Relaxed structures: R-3c PrAlO3(10-14) on Fm-3m SrO(100)

2 cells of PrAlO3(10-14) on 6 of SrO(100), with [20-2-1] along [011]; the film is strained by +2.4% and −3.2% in the plane and +0.7% along its normal. The learned potential PET-MAD placed the film on the substrate, for up to three pairs of terminations. DFT then relaxed up to 6 Å on each side of the interface, with the rest of the substrate held and the rest of the film rigid, and the same atoms of each slab alone.

The interface (28 Al, 126 O, 28 Pr and 42 Sr atoms), relaxed in r2SCAN+rVV10:
224
Lattice="7.2816 0 0 0 10.9224 0 0 0 50.4" pbc="T T F"
Sr 0 0 7.148
Sr 3.64 0 7.148
Sr 0 3.641 7.148
Sr 3.64 3.641 7.148
Sr 0 7.282 7.148
Sr 3.64 7.282 7.148
O 1.819 1.816 7.219
O 5.46 1.816 7.219
O 1.819 5.457 7.219
O 5.46 5.457 7.219
O 1.819 9.098 7.219
O 5.46 9.098 7.219
O 3.639 0.001 9.699
O 7.28 0.001 9.699
Sr 1.821 1.822 9.698
Sr 5.462 1.822 9.698
O 3.639 3.642 9.699
O 7.28 3.642 9.699
Sr 1.821 5.463 9.698
Sr 5.462 5.463 9.698
O 3.639 7.283 9.699
O 7.28 7.283 9.699
Sr 1.821 9.104 9.698
Sr 5.462 9.104 9.698
Sr 0 0 12.279
Sr 3.641 0 12.279
O 1.82 1.82 12.279
O 5.461 1.82 12.279
Sr 0 3.641 12.279
Sr 3.641 3.641 12.279
O 1.82 5.461 12.279
O 5.461 5.461 12.279
Sr 0 7.282 12.279
Sr 3.641 7.282 12.279
O 1.82 9.102 12.279
O 5.461 9.102 12.279
O 0 0 14.854
O 3.641 0 14.854
Sr 1.82 1.82 14.854
Sr 5.461 1.82 14.854
O 0 3.641 14.854
O 3.641 3.641 14.854
Sr 1.82 5.461 14.854
Sr 5.461 5.461 14.854
O 0 7.282 14.854
O 3.641 7.282 14.854
Sr 1.82 9.102 14.854
Sr 5.461 9.102 14.854
Sr 0 0 17.428
Sr 3.641 0 17.428
O 1.82 1.82 17.428
O 5.461 1.82 17.428
Sr 0 3.641 17.428
Sr 3.641 3.641 17.428
O 1.82 5.461 17.428
O 5.461 5.461 17.428
Sr 0 7.282 17.428
Sr 3.641 7.282 17.428
O 1.82 9.102 17.428
O 5.461 9.102 17.428
O 3.612 0.047 19.993
Sr 1.82 1.821 19.957
Sr 5.459 1.821 20.039
O 0.027 3.592 19.998
Sr 1.801 5.471 19.998
Sr 5.484 5.47 19.991
O 3.653 7.261 19.981
O 7.269 7.301 19.976
Sr 1.839 9.091 19.996
Sr 5.438 9.092 19.989
O 0.025 0.026 20.08
O 3.614 3.616 20.084
O 1.789 5.468 22.435
O 5.496 5.462 22.443
O 1.847 9.099 22.431
O 5.427 9.099 22.441
O 5.457 1.813 22.528
Sr 7.253 3.666 22.644
Sr 3.68 3.752 22.564
Sr 3.641 7.241 22.561
Sr 0.006 7.322 22.562
Sr 7.235 10.817 22.554
Sr 3.662 10.892 22.639
O 1.823 1.823 23.198
O 3.762 0.587 25.027
O 7.11 2.995 25.022
O 3.672 6.272 25.054
O 7.279 8.22 25.054
Pr 1.848 1.847 25.526
O 1.857 4.447 25.9
Pr 5.498 1.729 26.043
O 1.88 9.817 25.968
Pr 5.511 7.226 26.142
Pr 1.874 7.272 26.103
O 5.528 9.991 26.123
Al 0.025 4.343 26.186
O 5.48 4.7 26.171
Al 3.641 4.764 26.167
Al 0.06 9.728 26.161
Al 3.667 10.149 26.187
O 0.183 0.565 27.061
O 3.68 3.011 27.098
O 0.171 5.99 27.225
O 3.713 8.487 27.233
O 3.572 0.234 27.669
O 0.002 3.319 27.663
O 3.504 5.728 27.68
O 0.009 8.758 27.681
O 5.495 1.627 28.63
Al 0.046 1.782 28.709
Al 3.652 1.765 28.712
O 5.49 7.067 28.689
Pr 1.842 4.428 28.809
Pr 5.496 4.524 28.782
Al 0.034 7.242 28.795
Al 3.662 7.228 28.796
Pr 1.858 9.964 28.798
Pr 5.489 10.003 28.786
O 1.849 1.919 28.9
O 1.85 7.417 28.856
O 0.065 0.275 29.94
O 3.816 3.26 29.954
O 0.085 5.743 29.979
O 3.818 8.717 29.989
O 3.625 0.537 30.246
O 7.134 3.003 30.235
O 3.607 6.003 30.26
O 7.139 8.455 30.255
Pr 1.834 1.785 31.446
O 1.824 4.325 31.378
Pr 1.834 7.246 31.446
O 1.824 9.787 31.378
Pr 5.474 1.748 31.455
Al 0.015 4.495 31.451
Al 3.656 4.496 31.451
O 5.487 4.665 31.52
Pr 5.474 7.209 31.455
Al 0.015 9.956 31.451
Al 3.656 9.957 31.451
O 5.487 10.126 31.52
O 0.169 0.489 32.7
O 3.702 3.062 32.699
O 0.169 5.951 32.7
O 3.702 8.523 32.699
O 3.483 0.308 32.872
O 7.231 3.199 32.87
O 3.483 5.769 32.872
O 7.231 8.66 32.87
O 5.443 1.595 34.049
O 5.443 7.056 34.049
Al 3.634 1.765 34.121
Al 7.275 1.765 34.121
Pr 1.811 4.478 34.126
Pr 5.453 4.515 34.116
Al 3.634 7.226 34.121
Al 7.275 7.226 34.121
Pr 1.811 9.94 34.126
Pr 5.453 9.976 34.116
O 1.825 1.935 34.19
O 1.825 7.396 34.19
O 0.039 0.331 35.37
O 3.788 3.22 35.371
O 0.039 5.792 35.37
O 3.788 8.681 35.371
O 3.568 0.468 35.541
O 7.101 3.039 35.543
O 3.568 5.929 35.541
O 7.101 8.5 35.543
O 1.78 4.325 36.719
O 1.78 9.787 36.719
Pr 5.43 1.748 36.796
Pr 1.79 1.785 36.787
Al 3.612 4.496 36.791
Al 7.253 4.495 36.791
Pr 1.79 7.246 36.787
Pr 5.43 7.209 36.796
Al 3.612 9.957 36.791
Al 7.253 9.956 36.791
O 5.443 4.665 36.86
O 5.443 10.126 36.86
O 0.101 0.5 38.025
O 3.659 3.024 38.017
O 0.101 5.961 38.025
O 3.659 8.485 38.017
O 3.489 0.3 38.243
O 7.203 3.221 38.247
O 3.489 5.761 38.243
O 7.203 8.682 38.247
O 5.427 1.649 39.444
O 5.427 7.111 39.444
Al 3.606 1.759 39.491
Al 7.251 1.76 39.49
O 1.788 1.872 39.538
Pr 1.781 4.471 39.484
Pr 5.425 4.514 39.462
Al 3.606 7.221 39.491
Al 7.251 7.222 39.49
O 1.788 7.333 39.538
Pr 1.781 9.932 39.484
Pr 5.425 9.975 39.462
O 7.277 0.268 40.625
O 3.689 3.249 40.623
O 7.277 5.729 40.625
O 3.689 8.71 40.623
O 3.578 0.463 41.042
O 7.176 3.057 41.046
O 3.578 5.924 41.042
O 7.176 8.519 41.046
Al 3.616 4.249 42.139
Al 7.241 4.73 42.142
Al 3.616 9.71 42.139
Al 7.241 10.191 42.142
Pr 5.415 1.744 42.24
Pr 1.774 1.779 42.216
Pr 1.774 7.24 42.216
Pr 5.415 7.205 42.24
O 1.778 4.437 42.266
O 5.418 4.548 42.327
O 1.778 9.898 42.266
O 5.418 10.009 42.327
O 7.274 0.766 43.219
O 3.613 2.751 43.217
O 7.274 6.227 43.219
O 3.613 8.212 43.217

The strained slab of R-3c PrAlO3(10-14) alone (28 Al, 84 O and 28 Pr atoms), relaxed in r2SCAN+rVV10:
140
Lattice="7.2816 0 0 0 10.9224 0 0 0 32" pbc="T T F"
O 3.663 0.779 6.942
O 0 2.776 6.942
O 3.663 6.24 6.942
O -0.001 8.237 6.942
Pr 1.88 1.815 7.938
O 1.876 4.404 7.859
O 5.514 4.606 7.933
Pr 1.88 7.277 7.938
O 1.876 9.865 7.859
O 5.514 10.067 7.933
Pr 5.519 1.741 7.961
Al 0.045 4.26 8.001
Al 3.667 4.757 8.003
Pr 5.519 7.202 7.961
Al 0.045 9.721 8.001
Al 3.667 10.218 8.003
O 0.15 0.509 9.077
O 3.741 3.043 9.082
O 0.15 5.97 9.077
O 3.741 8.505 9.082
O 3.567 0.259 9.541
O 7.265 3.294 9.54
O 3.567 5.72 9.541
O 7.266 8.756 9.54
O 5.498 1.608 10.576
Al 0.032 1.777 10.647
Al 3.679 1.773 10.648
Pr 5.498 4.535 10.64
O 5.498 7.069 10.576
Al 0.032 7.238 10.647
Al 3.679 7.234 10.648
Pr 5.498 9.996 10.64
O 1.858 1.937 10.688
Pr 1.853 4.475 10.667
O 1.858 7.399 10.688
Pr 1.853 9.937 10.667
O 0.097 0.288 11.853
O 3.816 3.259 11.858
O 0.097 5.749 11.853
O 3.816 8.72 11.858
O 3.604 0.544 12.13
O 7.158 3.001 12.122
O 3.604 6.006 12.13
O 7.158 8.462 12.122
Pr 1.841 1.788 13.325
Pr 5.481 1.751 13.334
O 1.831 4.329 13.257
Al 0.022 4.499 13.329
Al 3.663 4.499 13.329
Pr 1.841 7.249 13.325
Pr 5.481 7.213 13.334
O 1.831 9.79 13.257
Al 0.022 9.96 13.329
Al 3.663 9.96 13.329
O 5.494 4.669 13.398
O 5.494 10.13 13.398
O 0.176 0.493 14.579
O 3.709 3.065 14.578
O 0.176 5.954 14.579
O 3.709 8.526 14.578
O 7.238 3.202 14.749
O 7.238 8.663 14.749
O 3.49 0.311 14.751
O 3.49 5.773 14.751
O 5.45 1.598 15.927
O 5.45 7.059 15.927
Al 0 1.769 16
Al 3.641 1.768 16
Pr 1.818 4.482 16.005
Pr 5.46 4.519 15.995
Al 0 7.23 16
Al 3.641 7.229 16
Pr 1.818 9.943 16.005
Pr 5.46 9.98 15.995
O 1.831 1.938 16.069
O 1.831 7.399 16.069
O 0.046 0.335 17.248
O 3.795 3.224 17.25
O 0.046 5.796 17.248
O 3.795 8.685 17.25
O 3.575 0.471 17.419
O 7.108 3.042 17.422
O 3.575 5.933 17.419
O 7.108 8.503 17.422
O 1.787 4.329 18.598
O 1.787 9.79 18.598
Pr 1.797 1.788 18.665
Pr 5.437 1.751 18.675
Al 3.619 4.499 18.67
Al 7.26 4.499 18.67
O 5.45 4.669 18.739
Pr 1.797 7.249 18.665
Pr 5.437 7.213 18.675
Al 3.619 9.96 18.67
Al 7.26 9.96 18.67
O 5.45 10.13 18.739
O 0.107 0.504 19.903
O 3.666 3.027 19.896
O 0.107 5.965 19.903
O 3.666 8.489 19.896
O 3.496 0.304 20.122
O 7.21 3.224 20.126
O 3.496 5.765 20.122
O 7.21 8.686 20.126
O 5.434 1.653 21.323
Pr 5.432 4.518 21.341
O 5.434 7.114 21.323
Pr 5.432 9.979 21.341
Al 3.612 1.763 21.37
Al 7.258 1.764 21.369
O 1.794 1.875 21.417
Pr 1.788 4.475 21.363
Al 3.612 7.224 21.37
Al 7.258 7.225 21.369
O 1.794 7.337 21.417
Pr 1.788 9.936 21.363
O 0.002 0.272 22.503
O 3.696 3.253 22.502
O 0.002 5.733 22.503
O 3.696 8.714 22.502
O 3.585 0.466 22.92
O 7.182 3.061 22.925
O 3.585 5.927 22.92
O 7.182 8.522 22.925
Al 3.623 4.253 24.017
Al 7.248 4.734 24.021
Al 3.623 9.714 24.017
Al 7.248 10.195 24.021
Pr 5.422 1.747 24.119
Pr 1.781 1.782 24.095
O 1.785 4.44 24.144
Pr 1.781 7.244 24.095
Pr 5.422 7.208 24.119
O 1.785 9.901 24.144
O 5.424 4.551 24.206
O 5.424 10.012 24.206
O 7.28 0.769 25.098
O 3.62 2.755 25.096
O 7.28 6.23 25.098
O 3.62 8.216 25.096
